Relaxed point defects in ZnMg3O4 (P4/mmm)

Each is one defect in a periodic cell, named by the atoms that it adds and removes. Nearby atoms may have rearranged, and its site needn't be the most stable one. Unless it was free, the lattice is the bulk crystal's, which may come from another functional.

O in place of one Zn atom (Mg36O49Zn11, charge -4), loosely relaxed in r2SCAN:
96
Lattice="-5.9726 0 8.4397 -2.9863 5.9726 -8.4397 -2.9863 -5.9726 -8.4397" pbc="T T T"
O -5.999 -0.185 -14.434
O -4.457 -1.548 -12.599
O -4.476 1.486 -12.571
Mg -6.051 -0.022 -12.536
O -8.984 -0.192 -10.804
Mg -7.525 -1.508 -10.536
Mg -4.49 -1.532 -10.541
O -5.966 -0.041 -10.533
Mg -4.518 1.49 -10.51
Mg -7.739 1.464 -10.353
O -4.798 -4.398 -8.546
Zn -5.912 2.995 -8.458
Zn -6.028 -2.955 -8.438
O -7.425 -1.561 -8.446
O -4.422 -1.506 -8.442
Zn -6.015 -0.04 -8.441
O -4.362 1.461 -8.436
Zn -3.012 3.036 -8.435
O -4.555 4.401 -8.421
Zn -9.926 0.106 -8.261
O -7.126 1.544 -8.325
Mg -4.179 -4.634 -6.639
Mg -7.521 -1.473 -6.373
Mg -7.481 1.459 -6.368
O -6.018 -2.951 -6.316
Mg -10.526 -1.528 -6.261
Mg -4.483 -1.529 -6.324
O -9.029 0 -6.275
O -5.967 -0.028 -6.289
O -2.98 -0.001 -6.296
Mg -4.495 1.474 -6.337
O -2.992 2.925 -6.279
O -8.988 2.966 -6.285
Mg -4.448 4.456 -6.32
O -5.963 2.983 -6.244
O -3.022 -2.906 -6.134
Mg -10.553 1.483 -6.131
O -7.477 -4.489 -4.3
Mg -5.928 -3.004 -4.312
O -7.512 -1.468 -4.277
O -4.467 -1.437 -4.254
O -7.499 4.429 -4.279
Mg -5.925 5.957 -4.292
O -4.488 -4.496 -4.158
Mg -8.958 -3.001 -4.237
Mg -3.052 -2.999 -4.15
Mg -8.984 -0.025 -4.202
Mg -5.982 -0.019 -4.234
Mg -2.987 -0.015 -4.231
O -7.493 1.473 -4.231
O -4.486 1.465 -4.223
O -1.504 1.475 -4.232
Mg -8.973 2.984 -4.208
Mg -5.981 2.969 -4.217
Mg -3.003 2.965 -4.212
O -4.497 4.394 -4.202
O -5.924 -2.765 -2.397
Mg -7.5 -4.554 -2.269
O -8.943 -3.013 -2.166
Mg -7.43 -1.515 -2.16
Mg -4.469 -1.486 -2.154
O -5.986 0.031 -2.16
O -3.007 -0.015 -2.168
O -5.995 2.929 -2.159
O -8.954 2.971 -2.151
O -3.014 2.979 -2.192
O -2.956 -2.952 -2.141
Mg -1.447 -1.457 -2.072
O -8.947 -0.028 -2.144
Mg -1.469 1.432 -2.07
Mg -7.476 1.483 -2.104
Mg -4.479 1.488 -2.11
Mg -7.486 4.483 -2.126
O -6.396 -4.407 -0.762
Zn -8.938 -3.04 -0.082
O -7.476 -1.504 0
O -4.511 -1.456 0.006
Zn -8.953 -0.019 -0.001
Zn -5.994 0.01 -0.018
Zn -2.93 -0.027 -0.012
O -7.478 1.45 0
O -4.584 1.468 -0.001
Zn -5.965 2.992 -0.006
O -7.451 4.286 0.012
Zn -5.924 -2.882 0.102
O -8.403 -4.674 0.611
Mg -7.513 -1.517 2.139
Mg -4.458 -1.507 2.12
O -5.986 -0.027 2.127
O -2.979 -0.025 2.11
Mg -7.472 1.477 2.099
Mg -4.442 1.495 2.08
O -5.999 2.971 2.155
O -7.462 -1.497 4.227
Mg -5.979 -0.031 4.176
O -5.97 -0.017 6.17

O in place of one Zn atom (Mg36O49Zn11, charge -1, atomic moments summing to 0.9 μB), loosely relaxed in r2SCAN:
96
Lattice="-5.9726 0 8.4397 -2.9863 5.9726 -8.4397 -2.9863 -5.9726 -8.4397" pbc="T T T"
O -6.459 -0.008 -15.709
O -5.627 0.005 -14.526
Mg -5.968 -0.002 -12.569
Mg -7.484 -1.494 -10.56
O -8.952 -0.001 -10.586
O -5.971 -0.001 -10.572
Mg -7.485 1.492 -10.561
Mg -4.461 -1.51 -10.546
Mg -4.461 1.508 -10.546
O -4.642 -4.339 -8.493
Zn -6.013 -2.933 -8.486
O -7.439 -1.492 -8.453
O -7.439 1.492 -8.453
Zn -6.015 2.93 -8.486
O -4.643 4.335 -8.494
O -4.465 -1.485 -8.45
Zn -9.078 -0.001 -8.444
Zn -5.972 0 -8.448
O -4.465 1.484 -8.45
Mg -4.56 -4.432 -6.397
Mg -10.354 -1.553 -6.377
Mg -4.468 -1.492 -6.352
Mg -4.469 1.489 -6.352
Mg -10.352 1.555 -6.378
Mg -4.564 4.427 -6.396
O -8.934 -3.008 -6.291
O -5.987 -2.967 -6.304
O -2.988 -3.018 -6.33
Mg -7.447 -1.489 -6.339
O -8.892 -0.001 -6.317
O -5.952 -0.002 -6.312
O -2.983 -0.001 -6.316
Mg -7.446 1.487 -6.339
O -8.933 3.006 -6.291
O -5.987 2.965 -6.302
O -2.989 3.018 -6.329
O -4.471 -4.501 -4.264
O -4.471 4.498 -4.264
O -7.456 -4.477 -4.233
Mg -8.946 -3.002 -4.219
Mg -5.977 -2.991 -4.23
Mg -2.974 -2.999 -4.247
O -10.428 -1.499 -4.217
O -7.458 -1.492 -4.224
O -4.471 -1.497 -4.244
Mg -8.948 -0.002 -4.229
Mg -5.965 -0.001 -4.235
Mg -2.975 -0.001 -4.241
O -10.427 1.497 -4.217
O -7.459 1.489 -4.223
O -4.47 1.495 -4.243
Mg -8.946 3 -4.217
Mg -5.977 2.988 -4.228
Mg -2.975 2.997 -4.247
O -7.455 4.475 -4.233
O -5.957 -2.981 -2.175
O -2.997 -3.005 -2.18
O -8.953 -0.001 -2.153
O -5.965 -0.001 -2.161
O -2.989 -0.001 -2.164
O -5.957 2.979 -2.174
O -2.996 3.003 -2.179
Mg -7.508 -4.527 -2.07
O -8.953 -2.994 -2.143
Mg -7.462 -1.502 -2.116
Mg -4.466 -1.494 -2.136
Mg -1.456 -1.454 -2.108
Mg -7.461 1.5 -2.115
Mg -4.466 1.492 -2.135
Mg -1.456 1.451 -2.106
O -8.953 2.991 -2.142
Mg -7.508 4.524 -2.071
O -7.355 -4.378 0
Zn -8.953 -3.099 -0.014
Zn -5.963 -2.958 -0.038
O -7.471 -1.475 -0.012
O -4.5 -1.49 -0.019
Zn -8.957 -0.001 -0.023
Zn -5.976 -0.001 -0.021
Zn -2.925 0 -0.031
O -7.472 1.474 -0.012
O -4.502 1.487 -0.018
Zn -5.96 2.958 -0.038
Zn -8.951 3.099 -0.013
O -7.355 4.375 -0.001
Mg -7.468 -1.49 2.086
Mg -4.495 -1.491 2.099
O -5.983 -0.001 2.123
O -3.032 -0.001 2.12
Mg -7.468 1.488 2.086
Mg -4.494 1.49 2.099
O -7.474 -1.503 4.188
Mg -5.97 -0.002 4.197
Mg -3.001 -0.001 4.202
O -7.474 1.501 4.188
O -5.979 -0.001 6.192

O in place of one Zn atom (Mg36O49Zn11, charge -3, atomic moments summing to 0.9 μB), loosely relaxed in r2SCAN:
96
Lattice="-5.9726 0 8.4397 -2.9863 5.9726 -8.4397 -2.9863 -5.9726 -8.4397" pbc="T T T"
O -5.978 -0.068 -14.588
Mg -5.978 -0.002 -12.641
O -4.472 1.481 -12.64
Mg -7.481 -1.511 -10.588
Mg -4.488 -1.522 -10.577
O -8.942 -0.048 -10.603
O -5.961 -0.019 -10.582
Mg -4.475 1.49 -10.556
Mg -7.492 1.485 -10.533
O -5.003 -4.44 -8.443
Zn -6.099 -2.927 -8.44
Zn -3.01 -2.847 -8.442
O -7.445 -1.474 -8.44
O -4.477 -1.476 -8.441
Zn -8.955 -0.145 -8.442
Zn -5.938 0.006 -8.44
O -7.258 1.504 -8.442
O -4.417 1.467 -8.44
Zn -5.917 2.948 -8.446
Zn -2.989 3.097 -8.442
O -4.567 4.371 -8.443
Mg -10.56 1.386 -6.573
Mg -4.403 -4.573 -6.514
Mg -7.494 1.483 -6.352
O -8.969 -3.002 -6.275
O -6.007 -2.961 -6.273
O -2.998 -2.971 -6.281
Mg -10.495 -1.478 -6.35
Mg -7.484 -1.51 -6.291
Mg -4.494 -1.523 -6.301
O -8.943 -0.047 -6.273
O -5.964 -0.015 -6.29
O -2.991 -0.018 -6.296
Mg -4.477 1.489 -6.323
O -8.926 3.014 -6.278
O -5.965 2.969 -6.278
O -2.991 2.963 -6.296
Mg -4.442 4.502 -6.35
Mg -5.977 -5.969 -4.218
O -7.466 -4.491 -4.246
O -4.485 -4.491 -4.202
Mg -8.961 -3.026 -4.205
Mg -5.975 -3.035 -4.218
Mg -2.984 -3.026 -4.239
O -10.443 -1.521 -4.204
O -7.465 -1.498 -4.216
O -4.482 -1.494 -4.229
O -1.506 -1.52 -4.243
Mg -8.986 -0.008 -4.231
Mg -5.976 -0.009 -4.223
Mg -2.965 -0.01 -4.215
O -7.47 1.472 -4.224
O -4.48 1.472 -4.221
O -1.505 1.481 -4.236
Mg -8.976 2.966 -4.237
Mg -5.976 2.98 -4.224
Mg -2.975 2.968 -4.212
O -4.49 4.45 -4.211
O -7.458 4.452 -4.233
O -8.961 -2.973 -2.16
O -2.978 -2.997 -2.173
O -5.938 -2.948 -2.17
Mg -4.459 -1.503 -2.155
O -5.983 -0.01 -2.153
O -3.007 -0.034 -2.17
O -5.981 2.961 -2.165
O -3.017 3.004 -2.168
Mg -7.456 -1.523 -2.141
Mg -1.455 -1.474 -2.094
O -8.956 -0.019 -2.147
Mg -7.475 1.487 -2.121
Mg -4.463 1.482 -2.102
O -8.958 2.963 -2.149
Mg -7.51 4.497 -2.098
Mg -7.571 -4.586 -1.878
Mg -1.418 1.402 -1.93
O -8.877 -4.71 0.008
O -6.844 -4.458 -0.005
Zn -5.841 -2.902 -0.007
O -7.477 -1.483 -0.005
O -4.492 -1.457 -0.006
Zn -2.972 -0.102 -0.003
Zn -8.958 0.027 -0.001
Zn -6.004 0.008 -0.004
O -7.518 1.465 -0.001
O -4.655 1.5 -0.003
Zn -6.024 2.94 0
O -7.383 4.362 -0.003
Mg -7.46 -1.527 2.128
Mg -4.465 -1.504 2.142
O -5.988 -0.015 2.138
Mg -7.475 1.49 2.117
Mg -4.465 1.484 2.098
O -3.008 -0.038 2.158
Mg -5.968 -0.004 4.202
O -5.982 -0.064 6.15

Mg in place of one O atom (Mg37O47Zn12, charge +2), loosely relaxed in r2SCAN:
96
Lattice="-5.9726 0 8.4397 -2.9863 5.9726 -8.4397 -2.9863 -5.9726 -8.4397" pbc="T T T"
O -5.953 -0.011 -14.706
Mg -5.966 -0.011 -12.637
O -4.473 1.492 -12.618
O -5.955 -2.984 -10.562
Mg -4.496 -1.47 -10.553
O -8.92 0.001 -10.639
O -5.971 0.004 -10.584
Mg -7.412 1.493 -10.567
Mg -7.467 -1.483 -10.541
Mg -4.488 1.493 -10.54
Zn -6.012 -2.965 -8.452
O -4.346 -4.482 -8.436
O -7.516 -1.453 -8.444
O -4.585 -1.416 -8.445
Zn -6.035 0.025 -8.436
Zn -9.076 0.139 -8.43
O -7.46 1.494 -8.44
O -4.497 1.494 -8.429
Zn -6.033 2.96 -8.436
O -4.585 4.402 -8.445
Zn -3.09 -2.507 -8.15
Zn -3.09 5.497 -8.15
O -5.942 -2.965 -6.358
Mg -4.469 -4.48 -6.335
O -8.949 -2.986 -6.316
O -2.965 -2.976 -6.268
Mg -10.394 -1.523 -6.273
Mg -7.485 -1.469 -6.349
Mg -4.547 -1.411 -6.263
O -8.972 0.009 -6.275
O -5.994 0.018 -6.279
O -2.986 -0.01 -6.324
Mg -7.473 1.493 -6.298
Mg -4.5 1.494 -6.317
O -8.972 2.977 -6.275
O -5.995 2.968 -6.28
O -2.986 2.996 -6.324
Mg -4.546 4.397 -6.264
Mg -10.419 1.493 -6.198
O -7.431 -4.479 -4.366
Mg -5.917 -2.934 -4.307
Mg -5.918 5.92 -4.308
O -4.471 -4.48 -4.249
Mg -8.941 -2.984 -4.246
Mg -2.98 -2.977 -4.197
O -10.43 -1.514 -4.192
O -7.459 -1.505 -4.216
O -4.468 -1.475 -4.224
Mg -8.94 -0.005 -4.181
Mg -5.983 0.018 -4.196
Mg -2.99 -0.001 -4.223
O -7.473 1.493 -4.188
O -4.466 1.493 -4.214
Mg -8.94 2.99 -4.18
Mg -5.983 2.968 -4.197
Mg -2.99 2.987 -4.224
O -7.46 4.491 -4.216
O -4.468 4.46 -4.224
Mg -7.168 -4.481 -2.517
O -5.933 -2.988 -2.199
Mg -1.585 1.492 -2.19
O -8.871 -3.074 -2.081
O -2.984 -2.991 -2.145
Mg -7.436 -1.497 -2.109
Mg -4.48 -1.504 -2.101
Mg -1.51 -1.518 -2.112
O -8.952 -0.018 -2.095
O -5.963 -0.002 -2.124
O -2.969 -0.004 -2.122
Mg -7.444 1.493 -2.105
Mg -4.489 1.493 -2.115
O -8.952 3.005 -2.095
O -5.962 2.988 -2.125
Mg -7.435 4.484 -2.108
Mg -8.531 -4.478 -0.709
Zn -6.087 -3.122 0.011
O -7.446 -1.479 0.008
O -4.53 -1.535 -0.005
Zn -5.951 -0.014 -0.005
Zn -3.025 -0.022 -0.012
Zn -8.956 0.109 -0.003
O -7.431 1.493 0.001
O -4.443 1.493 -0.013
Zn -8.954 2.878 -0.003
Zn -5.951 3.001 -0.005
O -7.446 4.464 0.008
Mg -4.498 -1.516 2.091
O -5.964 0 2.123
O -2.956 -0.022 2.082
Mg -7.447 1.493 2.106
Mg -4.469 1.493 2.064
Mg -7.408 -1.463 2.167
O -7.444 -1.473 4.247
Mg -5.955 -0.002 4.193
O -7.452 1.493 4.211
O -5.884 0.088 6.358

Mg in place of one O atom (Mg37O47Zn12, charge +4), loosely relaxed in r2SCAN:
96
Lattice="-5.9726 0 8.4397 -2.9863 5.9726 -8.4397 -2.9863 -5.9726 -8.4397" pbc="T T T"
O -5.918 0.029 -14.706
Mg -5.973 -0.012 -12.611
O -4.468 1.492 -12.56
O -5.941 -2.989 -10.56
Mg -7.457 -1.499 -10.555
Mg -4.507 -1.466 -10.551
O -8.958 0.037 -10.576
O -5.995 0.005 -10.555
Mg -7.43 1.493 -10.57
Mg -4.498 1.493 -10.52
Zn -6.012 -2.966 -8.461
O -4.592 -1.409 -8.45
O -4.234 -4.483 -8.413
O -7.482 -1.488 -8.443
Zn -8.873 -0.066 -8.42
Zn -6.018 0.033 -8.429
Zn -3.005 0.104 -8.442
O -7.601 1.495 -8.434
O -4.537 1.493 -8.421
Zn -3.006 2.883 -8.442
Zn -6.018 2.953 -8.429
O -4.591 4.396 -8.449
Zn -3.162 -2.542 -8.128
Zn -3.16 5.53 -8.131
O -8.96 -2.969 -6.358
O -5.922 -2.965 -6.375
O -2.99 -0.025 -6.351
O -2.99 3.01 -6.352
Mg -4.465 -4.48 -6.311
O -2.931 -3.017 -6.267
Mg -10.41 -1.504 -6.274
Mg -7.469 -1.486 -6.332
Mg -4.558 -1.397 -6.258
O -8.993 0.034 -6.307
O -6.014 0.023 -6.292
Mg -7.483 1.493 -6.276
Mg -4.509 1.493 -6.311
O -8.993 2.951 -6.308
O -6.014 2.963 -6.292
Mg -4.558 4.384 -6.259
Mg -10.414 1.492 -6.063
O -7.438 -4.479 -4.439
Mg -8.952 -2.982 -4.282
Mg -5.915 -2.931 -4.327
Mg -5.916 5.917 -4.327
O -4.485 -4.48 -4.232
Mg -2.987 -2.976 -4.172
O -10.429 -1.508 -4.191
O -7.461 -1.511 -4.222
O -4.474 -1.479 -4.218
Mg -8.936 -0.014 -4.153
Mg -5.989 0.02 -4.19
Mg -2.989 0.002 -4.232
O -7.483 1.493 -4.178
O -4.473 1.493 -4.216
Mg -8.937 3 -4.154
Mg -5.988 2.966 -4.19
Mg -2.989 2.984 -4.232
O -7.461 4.497 -4.222
O -4.473 4.465 -4.218
Mg -7.193 -4.48 -2.628
Mg -1.581 1.492 -2.223
O -8.835 -3.106 -2.091
O -5.972 -3.023 -2.137
O -3.009 -2.991 -2.115
Mg -7.447 -1.514 -2.111
Mg -4.471 -1.487 -2.116
Mg -1.521 -1.521 -2.112
O -8.951 -0.035 -2.064
O -5.971 -0.016 -2.102
O -2.955 0.002 -2.12
Mg -7.453 1.493 -2.099
Mg -4.485 1.493 -2.118
O -8.951 3.021 -2.064
O -5.972 3.003 -2.102
Mg -7.447 4.501 -2.111
Mg -8.5 -4.477 -0.774
Zn -5.888 -2.919 0.02
O -7.447 -1.648 0.005
O -4.496 -1.499 -0.004
Zn -5.963 0.01 -0.011
Zn -3.025 -0.019 -0.021
O -7.451 1.493 -0.001
O -4.424 1.494 -0.027
Zn -5.964 2.977 -0.011
O -7.444 4.633 0.005
Mg -4.464 1.493 2.026
Mg -4.483 -1.5 2.108
O -5.975 -0.018 2.082
O -2.937 -0.021 2.065
Mg -7.457 1.493 2.094
Mg -7.423 -1.483 2.165
O -7.443 -1.479 4.248
Mg -5.965 -0.005 4.158
O -7.449 1.493 4.186
O -5.847 0.121 6.348

Mg in place of one O atom (Mg37O47Zn12, charge -2), loosely relaxed in r2SCAN:
96
Lattice="-5.9726 0 8.4397 -2.9863 5.9726 -8.4397 -2.9863 -5.9726 -8.4397" pbc="T T T"
O -5.997 -0.105 -14.491
Mg -5.974 -0.012 -12.565
O -4.469 1.492 -12.609
O -8.902 -0.047 -10.706
O -5.941 -0.013 -10.567
O -5.941 2.998 -10.566
Mg -7.473 -1.494 -10.535
Mg -4.441 -1.533 -10.531
Mg -7.445 1.493 -10.483
Mg -4.468 1.492 -10.528
O -4.767 -4.485 -8.64
Zn -5.953 -2.954 -8.465
Zn -9.409 0.31 -8.476
O -7.405 -1.543 -8.45
O -4.477 -1.411 -8.407
Zn -6.006 -0.01 -8.434
O -7.287 1.49 -8.421
O -4.426 1.491 -8.432
Zn -6.009 2.994 -8.436
O -4.475 4.4 -8.409
Zn -2.851 -2.587 -8.013
Zn -2.848 5.573 -8.021
Mg -4.421 -4.48 -6.4
Mg -7.474 -1.466 -6.371
Mg -7.499 1.492 -6.369
O -8.922 -2.997 -6.271
O -5.938 -2.978 -6.323
Mg -4.512 -1.446 -6.262
O -8.97 -0.004 -6.254
O -5.974 0.005 -6.269
O -2.982 0.007 -6.288
Mg -10.526 1.495 -6.257
Mg -4.491 1.493 -6.33
O -8.97 2.991 -6.251
O -5.975 2.981 -6.269
O -2.983 2.981 -6.29
Mg -4.511 4.432 -6.264
Mg -10.373 -1.542 -6.237
O -3.01 -2.874 -6.044
O -7.396 -4.48 -4.337
Mg -8.924 -2.996 -4.252
Mg -5.906 -2.949 -4.294
Mg -3.006 -0.017 -4.253
Mg -3.005 3.003 -4.253
Mg -5.907 5.934 -4.293
O -4.463 -4.481 -4.197
O -10.416 -1.521 -4.18
O -7.456 -1.49 -4.237
O -4.49 -1.451 -4.207
Mg -8.947 -0.001 -4.198
Mg -5.991 0.012 -4.211
O -7.474 1.492 -4.209
O -4.483 1.493 -4.234
Mg -8.947 2.986 -4.195
Mg -5.99 2.974 -4.212
O -4.489 4.438 -4.208
O -7.456 4.475 -4.234
Mg -2.988 -2.975 -4.122
Mg -7.202 -4.48 -2.424
O -8.929 -3.103 -2.261
O -5.915 -2.942 -2.27
Mg -1.672 1.491 -2.299
O -5.968 0.014 -2.167
O -3.014 -0.02 -2.218
O -5.967 2.972 -2.168
O -3.011 3.004 -2.218
Mg -7.444 -1.519 -2.095
Mg -4.488 -1.493 -2.097
Mg -1.456 -1.454 -2.091
O -8.945 -0.021 -2.142
Mg -7.447 1.492 -2.1
Mg -4.503 1.493 -2.13
O -8.945 3.004 -2.141
Mg -7.442 4.504 -2.094
Mg -8.84 -4.475 -0.716
Zn -6.417 -3.273 -0.029
O -4.425 -1.45 -0.01
O -7.373 -1.243 0.028
Zn -5.904 0.017 -0.004
Zn -2.972 -0.036 -0.025
Zn -8.935 0.073 -0.007
O -7.451 1.492 0.002
O -4.533 1.494 -0.011
Zn -8.934 2.909 -0.007
Zn -5.901 2.973 -0.005
O -7.376 4.228 0.026
Mg -4.489 -1.52 2.071
O -2.953 -0.011 2.117
Mg -7.447 1.494 2.093
Mg -4.441 1.493 2.08
Mg -7.387 -1.442 2.207
O -5.936 0.012 2.171
Mg -5.937 0.01 4.189
O -7.488 1.493 4.153
O -7.429 -1.464 4.262
O -5.944 0.115 6.181

Mg in place of one O atom (Mg37O47Zn12, charge -4), loosely relaxed in r2SCAN:
96
Lattice="-5.9726 0 8.4397 -2.9863 5.9726 -8.4397 -2.9863 -5.9726 -8.4397" pbc="T T T"
O -6 -0.111 -14.5
O -4.465 -1.525 -12.603
Mg -5.975 -0.004 -12.578
O -4.482 1.497 -12.622
O -8.926 -0.05 -10.751
O -5.986 0.023 -10.604
Mg -7.496 -1.479 -10.536
Mg -7.458 1.512 -10.513
Mg -4.473 1.482 -10.542
Mg -4.451 -1.514 -10.447
O -4.752 -4.457 -8.612
Zn -6.074 -2.999 -8.465
O -4.964 -1.48 -8.458
Zn -9.297 0.178 -8.475
O -7.692 -1.403 -8.449
Zn -6.109 0.024 -8.437
Zn -2.988 -0.029 -8.416
O -4.425 1.482 -8.433
O -7.265 1.571 -8.422
Zn -2.986 2.828 -8.437
Zn -5.949 3.014 -8.436
O -4.405 4.394 -8.415
Mg -4.417 -4.448 -6.403
Mg -7.487 -1.462 -6.364
Mg -4.478 -1.447 -6.38
Mg -7.501 1.503 -6.352
O -5.984 -2.984 -6.296
Mg -10.529 1.5 -6.282
Mg -4.49 1.486 -6.306
O -5.961 2.991 -6.251
O -2.99 2.979 -6.253
Mg -4.492 4.442 -6.273
O -8.943 -3.004 -6.249
Mg -10.401 -1.55 -6.225
O -8.979 -0.016 -6.214
O -5.998 0.023 -6.244
O -8.948 2.964 -6.214
O -3.008 -2.918 -6.081
O -2.987 0.094 -6.147
O -7.419 -4.485 -4.327
Mg -5.914 -2.946 -4.294
Mg -5.917 5.947 -4.301
O -4.466 -4.477 -4.223
Mg -8.937 -2.986 -4.228
Mg -2.99 -2.966 -4.153
O -7.462 -1.498 -4.226
O -4.487 -1.462 -4.214
Mg -8.955 -0.004 -4.207
Mg -5.985 -0.003 -4.219
Mg -3.014 -0.016 -4.216
O -7.463 1.497 -4.213
O -4.508 1.508 -4.214
Mg -8.951 2.977 -4.207
Mg -5.997 2.983 -4.213
Mg -3.012 2.998 -4.233
O -4.496 4.446 -4.208
O -7.462 4.478 -4.239
Mg -7.242 -4.499 -2.404
O -8.953 -3.123 -2.254
O -5.903 -2.978 -2.311
Mg -1.652 1.503 -2.281
O -2.945 -2.964 -2.154
O -8.947 0.031 -2.231
O -5.948 0.032 -2.198
O -2.997 -0.007 -2.222
Mg -4.508 1.499 -2.152
O -8.951 2.996 -2.168
O -5.992 2.974 -2.172
O -3.056 2.988 -2.226
Mg -4.492 -1.499 -2.059
Mg -1.446 -1.46 -2.095
Mg -7.46 1.472 -2.108
Mg -7.462 4.491 -2.097
Mg -7.412 -1.515 -2.029
Mg -8.844 -4.36 -0.588
Zn -6.411 -3.411 -0.043
O -6.733 -1.533 -0.019
O -4.2 -1.381 -0.012
Zn -2.854 -0.029 -0.015
Zn -5.821 0.069 -0.002
O -7.423 1.412 0.001
O -4.528 1.552 -0.009
Zn -5.949 2.97 0
O -7.487 4.112 0.038
Zn -8.675 -2.282 0.28
Zn -8.749 5.567 0.362
Mg -4.491 -1.526 2.029
O -2.942 0.008 2.138
Mg -7.468 1.482 2.111
Mg -4.442 1.498 2.1
Mg -7.375 -1.446 2.17
O -5.924 0.03 2.195
Mg -5.947 0.009 4.201
O -7.474 1.509 4.176
O -7.425 -1.467 4.259
O -5.951 0.111 6.199

Mg in place of one O atom (Mg37O47Zn12, charge +3, atomic moments summing to 0.5 μB), loosely relaxed in r2SCAN:
96
Lattice="-5.9726 0 8.4397 -2.9863 5.9726 -8.4397 -2.9863 -5.9726 -8.4397" pbc="T T T"
O -5.939 0.007 -14.701
Mg -5.968 -0.012 -12.626
O -4.471 1.492 -12.598
O -5.947 -2.989 -10.562
Mg -7.462 -1.494 -10.55
Mg -4.5 -1.471 -10.55
O -8.939 0.018 -10.605
O -5.983 0.003 -10.57
Mg -7.421 1.493 -10.568
Mg -4.491 1.493 -10.534
Zn -6.012 -2.966 -8.457
O -4.28 -4.482 -8.42
O -7.497 -1.473 -8.444
O -4.587 -1.413 -8.447
Zn -8.939 -0.01 -8.429
Zn -6.025 0.032 -8.433
Zn -2.993 0.101 -8.447
O -7.542 1.494 -8.438
O -4.52 1.493 -8.428
Zn -2.994 2.885 -8.447
Zn -6.024 2.954 -8.433
O -4.587 4.399 -8.447
Zn -3.132 -2.536 -8.135
Zn -3.132 5.525 -8.138
O -5.932 -2.964 -6.365
Mg -4.468 -4.48 -6.319
O -8.956 -2.976 -6.338
O -2.952 -2.994 -6.261
Mg -10.406 -1.513 -6.273
Mg -7.477 -1.478 -6.337
Mg -4.549 -1.403 -6.259
O -8.983 0.022 -6.299
O -6.004 0.02 -6.286
O -2.988 -0.015 -6.339
Mg -7.478 1.493 -6.287
Mg -4.503 1.493 -6.314
O -8.983 2.965 -6.299
O -6.004 2.967 -6.286
O -2.988 3.002 -6.34
Mg -4.549 4.39 -6.26
Mg -10.417 1.493 -6.147
O -7.434 -4.479 -4.401
Mg -8.95 -2.983 -4.265
Mg -5.917 -2.933 -4.314
Mg -5.917 5.919 -4.315
O -4.48 -4.48 -4.237
Mg -2.982 -2.976 -4.186
O -10.43 -1.511 -4.19
O -7.46 -1.508 -4.219
O -4.474 -1.477 -4.218
Mg -8.94 -0.009 -4.176
Mg -5.986 0.019 -4.191
Mg -2.99 -0.001 -4.23
O -7.478 1.493 -4.182
O -4.469 1.493 -4.211
Mg -8.941 2.994 -4.176
Mg -5.985 2.967 -4.192
Mg -2.99 2.987 -4.231
O -7.461 4.494 -4.219
O -4.473 4.464 -4.218
Mg -7.183 -4.481 -2.573
O -5.953 -3.005 -2.165
Mg -1.574 1.492 -2.197
O -8.85 -3.093 -2.09
O -2.997 -2.99 -2.131
Mg -7.446 -1.508 -2.109
Mg -4.476 -1.493 -2.11
Mg -1.515 -1.516 -2.11
O -8.953 -0.027 -2.088
O -5.971 -0.009 -2.111
O -2.961 0.002 -2.122
Mg -7.453 1.493 -2.099
Mg -4.49 1.493 -2.111
O -8.954 3.014 -2.088
O -5.971 2.996 -2.112
Mg -7.446 4.494 -2.108
Mg -8.502 -4.478 -0.738
Zn -5.951 -2.977 0.011
O -7.451 -1.561 0.009
O -4.511 -1.515 -0.004
Zn -5.964 0 -0.006
Zn -3.025 -0.02 -0.017
O -7.444 1.493 0.002
O -4.433 1.493 -0.016
Zn -5.964 2.986 -0.007
O -7.451 4.546 0.009
Mg -4.469 1.493 2.047
Mg -4.49 -1.507 2.102
O -5.97 -0.01 2.102
O -2.947 -0.022 2.074
Mg -7.453 1.494 2.104
Mg -7.419 -1.473 2.168
Mg -5.963 -0.003 4.175
O -7.455 1.493 4.204
O -7.444 -1.476 4.25
O -5.862 0.108 6.35
